Relaxed crystal structures

Sr2FeTiO6 (P4/mmm), relaxed in r2SCAN:
{"group": "P4/mmm", "cell": {"a": 3.884, "c": 7.673}, "sites": [["Sr", "2g", 0, 0, 0.2433], ["Fe", "1c", 0.5, 0.5, 0], ["Ti", "1d", 0.5, 0.5, 0.5], ["O", "2e", 0, 0.5, 0.5], ["O", "2f", 0, 0.5, 0], ["O", "2h", 0.5, 0.5, 0.2451]]}

Ca2FeTiO6 (P-1), relaxed in r2SCAN:
{"group": "P-1", "cell": {"a": 5.384, "b": 5.47, "c": 7.438, "alpha": 89.52, "beta": 90.37, "gamma": 93.11}, "sites": [["Ca", "2i", 0.9961, 0.0436, 0.2498], ["Ca", "2i", 0.5128, 0.5437, 0.2495], ["Fe", "1c", 0, 0.5, 0], ["Fe", "1f", 0.5, 0, 0.5], ["Ti", "1d", 0.5, 0, 0], ["Ti", "1g", 0, 0.5, 0.5], ["O", "2i", 0.0763, 0.485, 0.2415], ["O", "2i", 0.4248, 0.9781, 0.2587], ["O", "2i", 0.7178, 0.298, 0.0399], ["O", "2i", 0.7779, 0.8024, 0.0374], ["O", "2i", 0.702, 0.2804, 0.4575], ["O", "2i", 0.8018, 0.7754, 0.4608]]}

Ra2FeTiO6 (R-3m), relaxed in r2SCAN:
{"group": "R-3m", "cell": {"a": 5.849, "c": 28.281}, "sites": [["Ra", "6c", 0, 0, 0.1291], ["Ra", "6c", 0, 0, 0.2845], ["Fe", "3a", 0, 0, 0], ["Fe", "3b", 0, 0, 0.5], ["Ti", "6c", 0, 0, 0.4057], ["O", "18h", 0.4769, 0.5231, 0.126], ["O", "18h", 0.4973, 0.5027, 0.2922]]}

NaFe2TiO6 (C2), relaxed in r2SCAN:
{"group": "C2", "cell": {"a": 5.004, "b": 8.794, "c": 6.007, "beta": 109.32}, "sites": [["Na", "2b", 0, 0.5, 0.5], ["Fe", "2a", 0, 0.0066, 0], ["Fe", "2a", 0, 0.336, 0], ["Ti", "2a", 0, 0.6769, 0], ["O", "4c", 0.2534, 0.5106, 0.1737], ["O", "4c", 0.2401, 0.1621, 0.1793], ["O", "4c", 0.2282, 0.8448, 0.1785]]}

NaFe2TiO6 (C2), relaxed in r2SCAN:
{"group": "C2", "cell": {"a": 5.024, "b": 8.953, "c": 5.939, "beta": 107.93}, "sites": [["Na", "2b", 0, 0.5, 0.5], ["Fe", "2a", 0, 0.0101, 0], ["Fe", "2a", 0, 0.3365, 0], ["Ti", "2a", 0, 0.6828, 0], ["O", "4c", 0.2467, 0.5102, 0.1697], ["O", "4c", 0.2424, 0.1681, 0.1841], ["O", "4c", 0.2312, 0.8391, 0.1828]]}

Mg3Fe3Ti2O12 (P1), relaxed in r2SCAN:
{"group": "P1", "cell": {"a": 4.995, "b": 5.024, "c": 9.64, "alpha": 89.56, "beta": 75.19, "gamma": 60.97}, "sites": [["Mg", "1a", 0, 0, 0], ["Mg", "1a", 0.016, 0.4861, 0.496], ["Mg", "1a", 0.3058, 0.8408, 0.5608], ["Fe", "1a", 0.2883, 0.3597, 0.072], ["Fe", "1a", 0.5109, 0.2378, 0.7554], ["Fe", "1a", 0.5111, 0.7416, 0.2477], ["Ti", "1a", 0.7959, 0.1015, 0.3185], ["Ti", "1a", 0.8075, 0.6047, 0.8087], ["O", "1a", 0.0685, 0.5993, 0.9126], ["O", "1a", 0.0906, 0.0884, 0.4038], ["O", "1a", 0.2105, 0.7402, 0.1562], ["O", "1a", 0.2244, 0.2444, 0.6671], ["O", "1a", 0.4218, 0.9851, 0.8946], ["O", "1a", 0.4326, 0.4695, 0.4015], ["O", "1a", 0.5874, 0.0529, 0.1573], ["O", "1a", 0.6057, 0.5074, 0.6619], ["O", "1a", 0.6888, 0.312, 0.8981], ["O", "1a", 0.7075, 0.811, 0.4026], ["O", "1a", 0.8942, 0.8389, 0.6608], ["O", "1a", 0.9027, 0.3544, 0.1569]]}

Ba2FeTiO6 (R3m), relaxed in r2SCAN:
{"group": "R3m", "cell": {"a": 5.724, "c": 28.044}, "sites": [["Ba", "3a", 0, 0, 0.1295], ["Ba", "3a", 0, 0, 0.8694], ["Ba", "3a", 0, 0, 0.284], ["Ba", "3a", 0, 0, 0.7154], ["Ti", "3a", 0, 0, 0.0012], ["Fe", "3a", 0, 0, 0.4977], ["Fe", "3a", 0, 0, 0.4054], ["Ti", "3a", 0, 0, 0.5919], ["O", "9b", 0.4815, 0.5185, 0.1246], ["O", "9b", 0.5193, 0.4807, 0.8724], ["O", "9b", 0.5, 0.5, 0.2903], ["O", "9b", 0.496, 0.504, 0.7038]]}
